Relaxed surfaces of CV2Ag2 (P-3m1)

Miller indices refer to the conventional cell with roughly a = 2.9 Å, c = 9.1 Å. A slab's termination, or an adsorbate's site, needn't be the most stable one. Unless it was free, the lattice is the bulk crystal's, which may come from another functional.

A (0001) slab (2 Ag, 1 C and 2 V atoms), relaxed in r2SCAN:
5
Lattice="2.9167 0 0 -1.4584 2.526 0 0 0 21.318" pbc="T T F"
Ag 0 1.684 7.305
V 1.458 0.842 9.589
C 0 0 10.659
V 0 1.684 11.729
Ag 1.458 0.842 14.013

A (0001) slab with O added as an adsorbate (14 Ag, 7 C, 1 O and 14 V atoms), relaxed in r2SCAN with the first 21 atoms held:
36
Lattice="-1.4584 7.5779 0 -7.2919 2.526 0 0 0 21.318" pbc="T T F"
Ag -2.917 1.684 6.055
Ag -7.292 4.21 6.055
Ag -4.375 4.21 6.055
Ag -1.458 4.21 6.055
Ag -5.833 6.736 6.055
Ag -2.917 6.736 6.055
Ag -7.292 9.262 6.055
V -1.458 0.842 8.339
V -5.833 3.368 8.339
V -2.917 3.368 8.339
V -7.292 5.894 8.339
V -4.375 5.894 8.339
V -1.458 5.894 8.339
V -5.833 8.42 8.339
C 0 0 9.409
C -4.375 2.526 9.409
C -1.458 2.526 9.409
C -5.833 5.052 9.409
C -2.917 5.052 9.409
C -7.292 7.578 9.409
C -4.375 7.578 9.409
V -2.905 1.679 10.487
V -7.294 4.211 10.469
V -4.385 4.202 10.487
V -1.46 4.223 10.487
V -5.833 6.736 10.479
V -2.917 6.734 10.469
V -7.29 9.263 10.469
Ag -2.917 3.368 12.734
Ag -7.293 5.903 12.733
Ag -4.382 5.889 12.733
Ag -5.825 8.416 12.733
Ag -1.479 0.858 12.77
Ag -5.809 3.378 12.77
Ag -1.462 5.868 12.77
O 0 0 14.071

A (0001) slab with O added as an adsorbate (14 Ag, 7 C, 1 O and 14 V atoms), relaxed in r2SCAN with the first 21 atoms held:
36
Lattice="-1.4584 7.5779 0 -7.2919 2.526 0 0 0 21.318" pbc="T T F"
Ag -2.917 1.684 6.055
Ag -7.292 4.21 6.055
Ag -4.375 4.21 6.055
Ag -1.458 4.21 6.055
Ag -5.833 6.736 6.055
Ag -2.917 6.736 6.055
Ag -7.292 9.262 6.055
V -1.458 0.842 8.339
V -5.833 3.368 8.339
V -2.917 3.368 8.339
V -7.292 5.894 8.339
V -4.375 5.894 8.339
V -1.458 5.894 8.339
V -5.833 8.42 8.339
C 0 0 9.409
C -4.375 2.526 9.409
C -1.458 2.526 9.409
C -5.833 5.052 9.409
C -2.917 5.052 9.409
C -7.292 7.578 9.409
C -4.375 7.578 9.409
V -2.917 1.684 10.465
V -7.287 4.195 10.485
V -4.365 4.222 10.485
V -1.464 4.215 10.474
V -5.849 6.739 10.485
V -2.909 6.738 10.474
V -7.294 9.254 10.474
Ag -5.852 3.373 12.726
Ag -7.278 5.908 12.726
Ag -4.37 5.875 12.726
Ag -1.458 5.894 12.733
Ag -1.465 0.839 12.784
Ag -2.911 3.363 12.784
Ag -5.832 8.427 12.784
O -2.917 1.684 14.143
